Relaxed structures from a DFT study of Ge on N's site in GaN (P63mc)

They can include metastable forms and reference structures, such as a clean host or a free molecule. Learned potentials proposed many of the starting structures, and made any amorphous part.

A periodic cell (Ga150GeN149, charge +1, net moment 2 μB), relaxed in r2SCAN:
300
Lattice="15.919 0 0 -7.9595 13.7863 0 0 0 15.5531" pbc="T T T"
Ga -0.001 1.827 0.001
Ga 3.18 1.837 0.002
Ga 6.37 1.845 -0.001
Ga 9.548 1.845 -0.001
Ga 12.737 1.837 0.002
Ga -1.616 4.537 0.005
Ga 1.615 4.537 0.005
Ga 4.782 4.595 -0.001
Ga 7.959 4.595 0
Ga 11.136 4.595 -0.001
Ga -3.19 7.35 0.011
Ga 3.189 7.35 0.011
Ga 6.371 7.347 -0.001
Ga 9.547 7.347 -0.001
Ga -4.839 10.119 0.005
Ga 4.838 10.119 0.005
Ga 7.959 10.113 0.001
Ga -6.378 12.873 0.001
Ga -3.224 12.917 0.005
Ga -0.001 12.873 0.011
Ga 3.222 12.917 0.005
Ga 6.377 12.873 0.001
Ga -0.001 7.038 0.163
Ga -1.865 10.267 0.163
Ga 1.863 10.267 0.163
N -0.001 1.836 1.953
N 3.181 1.837 1.952
N 6.366 1.84 1.951
N 9.552 1.84 1.951
N 12.737 1.837 1.952
N -1.597 4.586 1.957
N 1.596 4.586 1.957
N 4.776 4.594 1.951
N 7.959 4.596 1.953
N 11.142 4.594 1.951
N -3.184 7.353 1.963
N 3.183 7.353 1.963
N 6.369 7.353 1.951
N 9.549 7.353 1.951
N -4.787 10.111 1.957
N 4.786 10.111 1.957
N 7.959 10.113 1.952
N -6.37 12.869 1.953
N -3.191 12.876 1.957
N -0.001 12.867 1.963
N 3.189 12.876 1.957
N 6.369 12.869 1.953
N -0.001 7.296 2.053
N -1.642 10.138 2.053
N 1.641 10.138 2.053
Ga 1.59 0.919 2.596
Ga 4.773 0.93 2.599
Ga 7.959 0.931 2.594
Ga 11.145 0.93 2.599
Ga 14.328 0.919 2.596
Ga -0.001 3.669 2.599
Ga 3.191 3.669 2.599
Ga 6.369 3.678 2.594
Ga 9.549 3.678 2.594
Ga 12.727 3.669 2.599
Ga -1.626 6.407 2.644
Ga 1.625 6.407 2.644
Ga 4.785 6.428 2.594
Ga 7.959 6.431 2.594
Ga 11.132 6.428 2.594
Ga -3.225 9.175 2.644
Ga -0.001 9.191 2.579
Ga 3.223 9.176 2.644
Ga 6.377 9.188 2.599
Ga 9.54 9.188 2.599
Ga 7.959 11.949 2.596
Ga -4.783 11.952 2.599
Ga -1.599 11.991 2.644
Ga 1.598 11.991 2.644
Ga 4.782 11.952 2.599
N 1.592 0.919 4.546
N 4.775 0.923 4.547
N 7.959 0.927 4.543
N 11.143 0.923 4.547
N 14.326 0.919 4.546
N -0.001 3.674 4.547
N 3.187 3.674 4.547
N 6.368 3.677 4.545
N 9.55 3.677 4.545
N 12.731 3.674 4.547
N 4.782 6.43 4.543
N 7.959 6.433 4.545
N 11.136 6.43 4.543
N -0.001 9.191 4.536
N 6.371 9.189 4.547
N 9.547 9.189 4.547
N -4.779 11.95 4.547
N 4.778 11.95 4.547
N 7.959 11.948 4.546
N -1.604 6.425 4.576
N 1.603 6.425 4.576
N -3.198 9.185 4.575
N 3.197 9.185 4.576
N -1.594 11.963 4.575
N 1.593 11.963 4.575
Ga -0.001 1.835 5.188
Ga 3.182 1.838 5.189
Ga 6.367 1.842 5.188
Ga 9.551 1.842 5.188
Ga 12.735 1.838 5.189
Ga -1.595 4.581 5.195
Ga 1.593 4.581 5.195
Ga 4.778 4.593 5.188
Ga 7.959 4.595 5.187
Ga 11.139 4.593 5.188
Ga -3.2 7.344 5.199
Ga 3.199 7.344 5.199
Ga -0.001 7.35 5.182
Ga 6.371 7.351 5.188
Ga 9.547 7.351 5.188
Ga -4.79 10.116 5.194
Ga -1.594 10.111 5.182
Ga 1.593 10.111 5.182
Ga 4.789 10.116 5.194
Ga 7.959 10.111 5.189
Ga -6.371 12.869 5.188
Ga -3.196 12.877 5.194
Ga -0.001 12.885 5.199
Ga 3.195 12.877 5.194
Ga 6.37 12.869 5.188
N -0.001 1.836 7.138
N 3.182 1.838 7.139
N 6.367 1.84 7.139
N 9.551 1.84 7.139
N 12.735 1.838 7.139
N -1.593 4.583 7.138
N 1.592 4.583 7.138
N 4.776 4.594 7.139
N 7.959 4.595 7.138
N 11.142 4.594 7.139
N -3.195 7.347 7.137
N -0.001 7.348 7.133
N 3.194 7.347 7.137
N 6.368 7.352 7.139
N 9.549 7.352 7.139
N -4.787 10.115 7.138
N -1.597 10.112 7.133
N 1.596 10.112 7.133
N 4.786 10.115 7.138
N 7.959 10.111 7.139
N -6.37 12.869 7.138
N -3.195 12.874 7.138
N -0.001 12.88 7.137
N 3.193 12.874 7.138
N 6.369 12.869 7.138
Ga 1.591 0.919 7.778
Ga 4.774 0.924 7.779
Ga 7.959 0.927 7.782
Ga 11.144 0.924 7.779
Ga 14.327 0.919 7.778
Ga -0.001 3.671 7.779
Ga 3.186 3.673 7.779
Ga 6.368 3.677 7.779
Ga 9.55 3.677 7.779
Ga 12.731 3.673 7.779
Ga -1.603 6.424 7.754
Ga 1.602 6.424 7.754
Ga 4.782 6.43 7.782
Ga 7.959 6.432 7.779
Ga 11.136 6.43 7.782
Ga -3.198 9.187 7.754
Ga -0.001 9.191 7.755
Ga 3.197 9.187 7.754
Ga 6.371 9.19 7.779
Ga 9.547 9.19 7.779
Ga 7.959 11.949 7.778
Ga -4.781 11.951 7.779
Ga -1.596 11.962 7.754
Ga 1.594 11.962 7.754
Ga 4.78 11.951 7.779
N 1.591 0.919 9.73
N 4.775 0.924 9.731
N 7.959 0.924 9.734
N 11.143 0.924 9.731
N 14.327 0.919 9.73
N -0.001 3.675 9.731
N 3.187 3.674 9.731
N 6.368 3.677 9.731
N 9.55 3.677 9.731
N 12.731 3.674 9.731
N -1.613 6.418 9.698
N 1.612 6.418 9.698
N 4.779 6.432 9.734
N 7.959 6.433 9.731
N 11.139 6.432 9.734
N -3.208 9.181 9.698
N -0.001 9.191 9.712
N 3.207 9.181 9.698
N 6.371 9.189 9.731
N 9.547 9.189 9.731
N -4.778 11.949 9.731
N 4.777 11.949 9.731
N 7.959 11.949 9.73
N -1.596 11.974 9.698
N 1.594 11.974 9.698
Ga -0.001 7.31 10.272
Ga -1.629 10.131 10.272
Ga 1.628 10.131 10.272
Ga -0.001 1.836 10.367
Ga 3.182 1.838 10.366
Ga 6.367 1.841 10.369
Ga 9.551 1.841 10.369
Ga 12.736 1.838 10.366
Ga -1.596 4.589 10.362
Ga 1.595 4.589 10.362
Ga 4.777 4.594 10.369
Ga 7.959 4.596 10.368
Ga 11.14 4.594 10.369
Ga -3.186 7.352 10.357
Ga 3.185 7.352 10.357
Ga 6.369 7.352 10.369
Ga 9.549 7.352 10.369
Ga -4.784 10.11 10.362
Ga 4.782 10.11 10.362
Ga 7.959 10.111 10.366
Ga -6.37 12.868 10.367
Ga -3.188 12.873 10.362
Ga -0.001 12.869 10.357
Ga 3.187 12.873 10.362
Ga 6.369 12.868 10.367
N -0.001 7.287 12.202
N -1.65 10.143 12.202
N 1.648 10.143 12.202
N -0.001 1.836 12.321
N 3.182 1.837 12.319
N 6.369 1.838 12.323
N 9.549 1.838 12.323
N 12.736 1.837 12.319
N -1.595 4.589 12.319
N 1.594 4.589 12.318
N 4.776 4.597 12.323
N 7.959 4.595 12.321
N 11.142 4.597 12.323
N -3.177 7.357 12.322
N 3.176 7.357 12.322
N 6.366 7.351 12.323
N 9.552 7.351 12.323
N -4.783 10.111 12.318
N 4.782 10.111 12.318
N 7.959 10.112 12.319
N -6.37 12.868 12.321
N -3.189 12.873 12.318
N -0.001 12.859 12.322
N 3.188 12.872 12.318
N 6.369 12.868 12.321
Ga -0.001 9.191 12.581
Ga -1.582 6.431 12.936
Ga 1.581 6.431 12.936
Ga -3.182 9.201 12.935
Ga 3.181 9.201 12.936
Ga -1.6 11.941 12.935
Ga 1.599 11.941 12.935
Ga 1.591 0.919 12.957
Ga 4.774 0.924 12.951
Ga 7.959 0.916 12.959
Ga 11.143 0.924 12.951
Ga 14.326 0.919 12.957
Ga -0.001 3.673 12.953
Ga 3.187 3.674 12.951
Ga 6.369 3.677 12.959
Ga 9.549 3.677 12.959
Ga 12.731 3.674 12.951
Ga 4.772 6.435 12.959
Ga 7.959 6.432 12.959
Ga 11.145 6.435 12.959
Ga 6.371 9.189 12.951
Ga 9.547 9.189 12.951
Ga 7.959 11.948 12.957
Ga -4.78 11.95 12.953
Ga 4.778 11.95 12.953
Ge -0.001 9.191 14.831
N 1.592 0.92 14.912
N 4.772 0.94 14.907
N 7.959 0.917 14.915
N 11.146 0.94 14.907
N 14.326 0.92 14.912
N -0.001 3.667 14.915
N 3.2 3.663 14.907
N 6.37 3.678 14.912
N 9.548 3.678 14.912
N 12.718 3.663 14.907
N -1.617 6.382 14.911
N 1.616 6.382 14.911
N 4.773 6.435 14.915
N 7.959 6.43 14.912
N 11.145 6.435 14.915
N -3.242 9.195 14.911
N 3.241 9.195 14.911
N 6.386 9.183 14.907
N 9.531 9.183 14.907
N 7.959 11.947 14.912
N -4.785 11.953 14.915
N -1.625 11.996 14.911
N 1.624 11.996 14.911
N 4.783 11.953 14.915

A periodic cell (Ga150GeN149, net moment 1 μB), relaxed in r2SCAN:
300
Lattice="15.919 0 0 -7.9595 13.7863 0 0 0 15.5531" pbc="T T T"
Ga -0.003 1.824 0.001
Ga 3.18 1.836 0.003
Ga 9.551 1.849 -0.001
Ga 12.737 1.839 0.002
Ga -1.607 4.547 0.003
Ga 1.625 4.519 0.006
Ga 7.964 4.599 -0.001
Ga 3.182 7.341 0.003
Ga 6.375 7.348 -0.001
Ga -3.16 7.365 0.003
Ga -4.823 10.122 0.003
Ga 4.83 10.114 0.005
Ga 7.961 10.112 0.002
Ga -6.381 12.871 0.001
Ga -3.233 12.936 0.006
Ga -0.01 12.875 0.003
Ga 3.215 12.916 0.005
Ga 6.371 12.869 0.002
Ga 0.061 7.084 0.111
Ga -1.791 10.302 0.113
Ga 1.831 10.255 0.153
N -0.002 1.831 1.954
N 3.179 1.836 1.956
N 6.365 1.842 1.952
N 9.553 1.843 1.953
N 12.736 1.836 1.954
N -1.596 4.579 1.958
N 1.599 4.575 1.961
N 4.777 4.593 1.952
N 7.961 4.597 1.953
N 11.145 4.596 1.952
N 0.007 7.284 2.046
N 3.185 7.35 1.961
N -3.178 7.356 1.96
N 6.372 7.353 1.953
N 9.552 7.355 1.952
N -4.791 10.115 1.957
N 4.786 10.11 1.959
N 7.958 10.112 1.954
N -1.647 10.151 2.046
N -6.374 12.868 1.954
N -3.198 12.884 1.961
N -0.002 12.871 1.961
N 3.189 12.878 1.959
N 6.367 12.867 1.955
N 1.643 10.141 2.056
Ga -0.009 9.185 2.55
Ga 1.589 0.918 2.596
Ga 4.772 0.931 2.6
Ga 7.959 0.93 2.59
Ga 11.145 0.929 2.598
Ga 14.326 0.917 2.596
Ga 0 3.667 2.597
Ga 3.192 3.668 2.6
Ga 6.37 3.679 2.592
Ga 9.553 3.68 2.593
Ga 12.73 3.67 2.597
Ga -1.61 6.409 2.626
Ga 1.618 6.404 2.635
Ga 4.784 6.429 2.59
Ga 7.963 6.434 2.593
Ga 11.143 6.434 2.588
Ga -3.214 9.187 2.625
Ga 3.217 9.174 2.636
Ga 6.376 9.188 2.598
Ga 9.544 9.19 2.596
Ga 4.778 11.95 2.598
Ga 7.957 11.948 2.596
Ga -4.783 11.953 2.597
Ga -1.604 11.987 2.635
Ga 1.594 11.987 2.637
N 1.591 0.919 4.548
N 4.775 0.926 4.55
N 7.96 0.929 4.543
N 11.143 0.923 4.549
N 14.325 0.918 4.548
N 0 3.671 4.547
N 3.189 3.673 4.55
N 6.37 3.678 4.545
N 9.551 3.678 4.546
N 12.731 3.673 4.547
N 4.784 6.43 4.543
N 7.961 6.433 4.546
N 11.137 6.431 4.541
N -0.002 9.19 4.525
N 6.37 9.189 4.548
N 9.546 9.19 4.547
N 4.776 11.949 4.548
N 7.957 11.947 4.548
N -4.78 11.951 4.547
N -1.604 6.423 4.568
N 1.606 6.422 4.574
N -3.199 9.186 4.568
N 3.197 9.184 4.573
N -1.595 11.967 4.574
N 1.592 11.964 4.574
Ga -0.001 1.835 5.188
Ga 3.182 1.838 5.19
Ga 6.368 1.843 5.188
Ga 9.551 1.843 5.187
Ga 12.735 1.838 5.189
Ga -1.594 4.584 5.189
Ga 1.594 4.581 5.192
Ga 4.779 4.594 5.187
Ga 7.96 4.597 5.186
Ga 11.142 4.596 5.186
Ga -3.196 7.346 5.189
Ga 3.198 7.343 5.195
Ga 0 7.351 5.17
Ga 6.371 7.351 5.187
Ga 9.55 7.352 5.186
Ga -4.787 10.114 5.189
Ga -1.593 10.111 5.17
Ga 1.589 10.108 5.172
Ga 4.786 10.113 5.193
Ga 7.959 10.11 5.189
Ga -6.372 12.868 5.188
Ga -3.195 12.876 5.192
Ga -0.002 12.885 5.195
Ga 3.192 12.875 5.193
Ga 6.368 12.868 5.188
N -0.002 1.834 7.139
N 3.182 1.837 7.14
N 6.367 1.841 7.139
N 9.551 1.841 7.14
N 12.735 1.837 7.14
N -1.593 4.583 7.135
N 1.592 4.582 7.136
N 4.777 4.595 7.139
N 7.96 4.596 7.139
N 11.142 4.595 7.139
N -3.194 7.347 7.131
N 0 7.347 7.125
N 3.195 7.347 7.135
N 6.369 7.352 7.14
N 9.55 7.353 7.139
N -4.787 10.115 7.135
N -1.597 10.113 7.125
N 1.594 10.112 7.127
N 4.784 10.114 7.139
N 7.958 10.11 7.14
N -6.372 12.868 7.139
N -3.196 12.875 7.137
N 0 12.88 7.135
N 3.192 12.873 7.139
N 6.367 12.867 7.139
Ga -1.602 6.425 7.75
Ga 1.59 0.918 7.778
Ga 4.774 0.923 7.779
Ga 7.959 0.926 7.783
Ga 11.143 0.922 7.78
Ga 14.326 0.918 7.779
Ga -0.001 3.671 7.778
Ga 3.186 3.674 7.779
Ga 6.369 3.677 7.78
Ga 9.551 3.678 7.779
Ga 12.732 3.674 7.779
Ga 1.6 6.425 7.751
Ga 4.781 6.431 7.783
Ga 7.96 6.434 7.779
Ga 11.139 6.432 7.781
Ga -3.196 9.187 7.75
Ga -0.002 9.19 7.75
Ga 3.192 9.187 7.755
Ga 6.37 9.19 7.78
Ga 9.548 9.19 7.779
Ga 4.777 11.95 7.781
Ga 7.958 11.948 7.779
Ga -4.781 11.95 7.778
Ga -1.596 11.961 7.751
Ga 1.592 11.958 7.754
N 1.59 0.918 9.729
N 4.775 0.925 9.729
N 7.959 0.924 9.734
N 11.142 0.922 9.731
N 14.326 0.918 9.73
N -0.001 3.673 9.728
N 3.188 3.673 9.729
N 6.369 3.678 9.732
N 9.551 3.678 9.732
N 12.731 3.673 9.73
N -1.613 6.418 9.692
N 1.613 6.417 9.692
N 4.779 6.432 9.734
N 7.96 6.434 9.732
N 11.141 6.433 9.733
N -3.208 9.181 9.693
N -0.004 9.189 9.704
N 3.201 9.181 9.699
N 6.369 9.189 9.732
N 9.546 9.19 9.73
N -4.779 11.949 9.728
N 4.774 11.948 9.731
N 7.957 11.948 9.73
N -1.596 11.975 9.693
N 1.592 11.969 9.699
Ga 0 7.31 10.277
Ga -1.629 10.132 10.277
Ga 1.618 10.125 10.285
Ga -0.001 1.836 10.369
Ga 3.182 1.837 10.367
Ga 6.367 1.84 10.371
Ga 9.551 1.841 10.371
Ga 12.735 1.837 10.368
Ga -1.595 4.592 10.364
Ga 1.594 4.59 10.363
Ga 4.776 4.595 10.371
Ga 7.96 4.596 10.37
Ga 11.143 4.596 10.371
Ga -3.181 7.354 10.361
Ga 3.182 7.351 10.361
Ga 6.369 7.351 10.371
Ga 9.552 7.353 10.371
Ga -4.78 10.11 10.364
Ga 4.777 10.108 10.366
Ga 7.958 10.11 10.368
Ga -6.37 12.867 10.369
Ga -3.188 12.873 10.363
Ga -0.003 12.867 10.361
Ga 3.182 12.87 10.366
Ga 6.366 12.867 10.37
N 0.003 7.279 12.195
N 1.637 10.137 12.212
N -1.654 10.151 12.195
N -0.003 1.833 12.321
N 3.18 1.836 12.316
N 6.368 1.84 12.323
N 9.55 1.841 12.324
N 12.735 1.836 12.32
N -1.594 4.587 12.317
N 1.595 4.582 12.313
N 4.777 4.597 12.323
N 7.961 4.597 12.322
N 11.145 4.6 12.324
N -3.171 7.36 12.322
N 3.177 7.355 12.321
N 6.368 7.351 12.324
N 9.556 7.353 12.324
N -4.784 10.113 12.318
N 4.777 10.109 12.32
N 7.957 10.111 12.32
N -6.373 12.868 12.321
N -3.193 12.877 12.313
N -0.002 12.862 12.321
N 3.183 12.87 12.32
N 6.365 12.866 12.322
Ga -0.018 9.181 12.626
Ga -1.574 6.432 12.949
Ga 1.582 6.425 12.949
Ga -3.175 9.208 12.949
Ga 3.171 9.198 12.946
Ga -1.604 11.945 12.949
Ga 1.592 11.935 12.947
Ga 1.591 0.919 12.958
Ga 4.772 0.924 12.955
Ga 7.959 0.916 12.962
Ga 11.142 0.921 12.955
Ga 14.325 0.918 12.959
Ga 0.001 3.672 12.956
Ga 3.186 3.672 12.956
Ga 6.37 3.679 12.961
Ga 9.553 3.68 12.961
Ga 12.735 3.675 12.956
Ga 4.772 6.436 12.962
Ga 7.963 6.434 12.961
Ga 11.155 6.441 12.962
Ga 6.368 9.19 12.955
Ga 9.55 9.192 12.956
Ga 4.773 11.947 12.957
Ga 7.957 11.947 12.959
Ga -4.779 11.952 12.956
N 1.589 0.917 14.913
N 7.963 0.929 14.916
N 11.148 0.942 14.909
N 14.323 0.915 14.913
N 4.765 0.958 14.907
N 3.211 3.648 14.907
N 0.002 3.655 14.915
N 6.376 3.683 14.914
N 9.555 3.685 14.914
N 12.723 3.661 14.909
N 1.661 6.315 14.907
N -1.605 6.369 14.914
N 4.784 6.434 14.916
N 7.967 6.434 14.914
N 11.157 6.443 14.917
N -3.24 9.213 14.914
Ge -0.017 9.179 14.861
N 3.244 9.195 14.915
N 6.388 9.185 14.909
N 9.533 9.189 14.909
N 7.954 11.947 14.913
N -4.792 11.96 14.915
N 1.627 12.006 14.914
N 4.781 11.952 14.917
N -1.658 12.069 14.906
Ga 6.368 1.846 15.55
Ga 4.782 4.594 15.55
Ga 11.147 4.602 15.551
Ga 9.558 7.353 15.551

A periodic cell (Ga150GeN149, charge -1), relaxed in r2SCAN:
300
Lattice="15.919 0 0 -7.9595 13.7863 0 0 0 15.5531" pbc="T T T"
Ga -0.001 1.827 0.001
Ga 3.181 1.837 0.003
Ga 12.737 1.837 0.003
Ga -1.619 4.535 0.004
Ga 1.618 4.535 0.004
Ga 7.959 4.596 -0.001
Ga -4.842 10.118 0.004
Ga 4.841 10.118 0.004
Ga 7.959 10.113 0.003
Ga -6.378 12.873 0.001
Ga -3.224 12.92 0.004
Ga 3.223 12.92 0.004
Ga 6.376 12.873 0.001
Ga -0.001 7.113 0.09
Ga -1.801 10.23 0.09
Ga 1.799 10.23 0.09
N -0.001 1.833 1.956
N 3.18 1.836 1.957
N 6.365 1.841 1.953
N 9.553 1.841 1.953
N 12.738 1.836 1.957
N -1.6 4.574 1.961
N 1.598 4.574 1.961
N 4.776 4.593 1.953
N 7.959 4.596 1.954
N 11.142 4.593 1.953
N -0.001 7.277 2.048
N -3.184 7.353 1.959
N 3.183 7.353 1.959
N 6.37 7.353 1.953
N 9.548 7.353 1.953
N -4.798 10.114 1.962
N -1.658 10.148 2.048
N 1.657 10.148 2.048
N 4.797 10.114 1.961
N 7.959 10.114 1.957
N -6.373 12.87 1.956
N -3.199 12.884 1.962
N -0.001 12.867 1.959
N 3.198 12.884 1.961
N 6.372 12.87 1.956
Ga -0.001 9.191 2.513
Ga 1.59 0.919 2.596
Ga 4.772 0.928 2.598
Ga 7.959 0.921 2.585
Ga 11.146 0.928 2.598
Ga 14.327 0.919 2.596
Ga -0.001 3.671 2.595
Ga 3.189 3.67 2.598
Ga 6.368 3.677 2.591
Ga 9.55 3.677 2.591
Ga 12.729 3.67 2.598
Ga -1.612 6.41 2.622
Ga 1.611 6.41 2.622
Ga 4.777 6.433 2.585
Ga 7.959 6.433 2.591
Ga 11.141 6.433 2.585
Ga -3.214 9.186 2.622
Ga 3.213 9.186 2.622
Ga 6.376 9.189 2.598
Ga 9.542 9.189 2.598
Ga 7.959 11.949 2.596
Ga -4.781 11.951 2.595
Ga -1.603 11.977 2.622
Ga 1.602 11.977 2.622
Ga 4.78 11.951 2.595
N 1.591 0.919 4.55
N 4.774 0.925 4.55
N 7.959 0.929 4.541
N 11.143 0.925 4.55
N 14.326 0.919 4.55
N -0.001 3.672 4.548
N 3.188 3.673 4.55
N 6.368 3.677 4.546
N 9.549 3.677 4.546
N 12.729 3.673 4.55
N 4.784 6.429 4.541
N 7.959 6.432 4.546
N 11.134 6.429 4.541
N -0.001 9.191 4.511
N 6.373 9.188 4.55
N 9.545 9.188 4.55
N 7.959 11.948 4.55
N -4.78 11.95 4.548
N 4.779 11.95 4.548
N -1.608 6.422 4.569
N 1.607 6.422 4.569
N -3.203 9.184 4.569
N 3.201 9.184 4.569
N -1.595 11.968 4.569
N 1.594 11.968 4.569
Ga -0.001 1.837 5.188
Ga 3.183 1.838 5.19
Ga 6.368 1.841 5.186
Ga 9.55 1.841 5.186
Ga 12.734 1.838 5.19
Ga -1.595 4.586 5.189
Ga 1.593 4.586 5.189
Ga 4.778 4.595 5.186
Ga 7.959 4.596 5.185
Ga 11.14 4.595 5.186
Ga -3.197 7.345 5.188
Ga 3.196 7.345 5.188
Ga -0.001 7.356 5.157
Ga 6.369 7.35 5.186
Ga 9.549 7.35 5.186
Ga -4.786 10.113 5.189
Ga -1.59 10.108 5.157
Ga 1.588 10.108 5.157
Ga 4.785 10.113 5.189
Ga 7.959 10.11 5.19
Ga -6.37 12.868 5.188
Ga -3.192 12.874 5.189
Ga -0.001 12.882 5.188
Ga 3.191 12.874 5.189
Ga 6.368 12.868 5.188
N -0.001 1.835 7.139
N 3.182 1.838 7.141
N 6.367 1.84 7.139
N 9.551 1.84 7.139
N 12.735 1.838 7.141
N -1.593 4.583 7.135
N 1.592 4.583 7.135
N 4.777 4.595 7.139
N 7.959 4.596 7.139
N 11.141 4.595 7.139
N -3.196 7.346 7.131
N -0.001 7.348 7.117
N 3.194 7.346 7.131
N 6.368 7.352 7.139
N 9.549 7.352 7.139
N -4.787 10.115 7.135
N -1.597 10.113 7.118
N 1.596 10.113 7.118
N 4.786 10.115 7.135
N 7.959 10.111 7.141
N -6.371 12.869 7.139
N -3.194 12.874 7.135
N -0.001 12.88 7.131
N 3.193 12.874 7.135
N 6.369 12.869 7.139
Ga -1.6 6.428 7.749
Ga 1.598 6.428 7.749
Ga -3.193 9.188 7.749
Ga -0.001 9.191 7.745
Ga 3.191 9.188 7.749
Ga -1.594 11.957 7.749
Ga 1.593 11.957 7.749
Ga 1.591 0.919 7.779
Ga 4.775 0.921 7.78
Ga 7.959 0.923 7.783
Ga 11.143 0.921 7.78
Ga 14.327 0.919 7.779
Ga -0.001 3.673 7.778
Ga 3.185 3.675 7.78
Ga 6.367 3.677 7.78
Ga 9.55 3.677 7.78
Ga 12.733 3.675 7.78
Ga 4.778 6.432 7.783
Ga 7.959 6.433 7.78
Ga 11.14 6.432 7.783
Ga 6.369 9.19 7.78
Ga 9.549 9.19 7.78
Ga -4.779 11.95 7.778
Ga 4.778 11.95 7.778
Ga 7.959 11.949 7.779
N 1.591 0.919 9.73
N 4.775 0.923 9.73
N 7.959 0.922 9.733
N 11.143 0.923 9.73
N 14.327 0.919 9.73
N -0.001 3.675 9.728
N 3.187 3.674 9.73
N 6.368 3.677 9.732
N 9.55 3.677 9.732
N 12.731 3.674 9.73
N -1.612 6.42 9.69
N 1.611 6.42 9.69
N 4.778 6.432 9.733
N 7.959 6.433 9.732
N 11.14 6.432 9.733
N -3.206 9.181 9.691
N -0.001 9.191 9.695
N 3.205 9.181 9.69
N 6.371 9.189 9.73
N 9.547 9.189 9.73
N -4.778 11.949 9.728
N 4.776 11.949 9.728
N 7.959 11.949 9.73
N -1.595 11.972 9.69
N 1.593 11.972 9.69
Ga -0.001 7.319 10.285
Ga -1.622 10.127 10.285
Ga 1.621 10.127 10.285
Ga -0.001 1.839 10.371
Ga 3.183 1.838 10.369
Ga 6.367 1.838 10.373
Ga 9.55 1.838 10.373
Ga 12.735 1.838 10.369
Ga -1.594 4.595 10.366
Ga 1.593 4.595 10.366
Ga 4.775 4.596 10.373
Ga 7.959 4.596 10.372
Ga 11.143 4.596 10.373
Ga -3.18 7.355 10.364
Ga 3.179 7.355 10.364
Ga 6.367 7.352 10.373
Ga 9.551 7.352 10.373
Ga -4.778 10.109 10.366
Ga 4.776 10.109 10.366
Ga 7.959 10.11 10.369
Ga -6.368 12.867 10.371
Ga -3.184 12.869 10.366
Ga -0.001 12.863 10.364
Ga 3.183 12.869 10.366
Ga 6.367 12.867 10.371
N -0.001 7.284 12.197
N -1.652 10.145 12.197
N 1.651 10.145 12.197
N -0.001 1.835 12.321
N 3.181 1.837 12.318
N 6.369 1.838 12.324
N 9.549 1.838 12.324
N 12.736 1.837 12.318
N -1.595 4.587 12.315
N 1.594 4.587 12.315
N 4.775 4.597 12.324
N 7.959 4.595 12.323
N 11.142 4.597 12.324
N -3.176 7.358 12.32
N 3.175 7.358 12.32
N 6.366 7.352 12.324
N 9.552 7.352 12.324
N -4.785 10.112 12.315
N 4.784 10.112 12.315
N 7.959 10.112 12.318
N -6.371 12.869 12.321
N -3.191 12.874 12.315
N -0.001 12.858 12.32
N 3.19 12.874 12.315
N 6.37 12.869 12.321
Ga -0.001 9.191 12.672
Ga 1.592 0.919 12.96
Ga 4.773 0.92 12.959
Ga 7.959 0.908 12.966
Ga 11.145 0.92 12.959
Ga 14.326 0.919 12.96
Ga -0.001 3.676 12.959
Ga 3.183 3.675 12.959
Ga 6.367 3.676 12.964
Ga 9.551 3.676 12.964
Ga 12.735 3.675 12.959
Ga -1.575 6.435 12.959
Ga 1.574 6.435 12.959
Ga 4.765 6.439 12.966
Ga 7.959 6.434 12.964
Ga 11.152 6.439 12.966
Ga -3.174 9.205 12.959
Ga 3.173 9.205 12.959
Ga 6.368 9.192 12.959
Ga 9.55 9.192 12.959
Ga -4.777 11.948 12.959
Ga -1.6 11.932 12.959
Ga 1.598 11.932 12.959
Ga 4.775 11.948 12.959
Ga 7.959 11.948 12.96
N 1.59 0.918 14.914
N 7.959 0.921 14.918
N 14.328 0.918 14.914
N 4.763 0.952 14.909
N 11.155 0.952 14.909
N 3.205 3.649 14.909
N 12.713 3.649 14.909
N -0.001 3.654 14.916
N 6.37 3.678 14.915
N 9.547 3.678 14.915
N -1.643 6.327 14.911
N 1.642 6.327 14.911
N 4.776 6.433 14.918
N 7.959 6.43 14.915
N 11.141 6.433 14.918
N -3.302 9.2 14.911
Ge -0.001 9.191 14.891
N 3.301 9.2 14.911
N 6.401 9.185 14.909
N 9.516 9.185 14.909
N 7.959 11.95 14.914
N -4.796 11.96 14.916
N -1.659 12.045 14.911
N 1.658 12.045 14.911
N 4.795 11.96 14.916
Ga 6.368 1.839 15.549
Ga 9.55 1.839 15.549
Ga 4.776 4.596 15.549
Ga 11.141 4.596 15.549
Ga -3.168 7.362 15.548
Ga 3.167 7.362 15.548
Ga 6.367 7.351 15.549
Ga 9.551 7.351 15.549
Ga -0.001 12.848 15.548
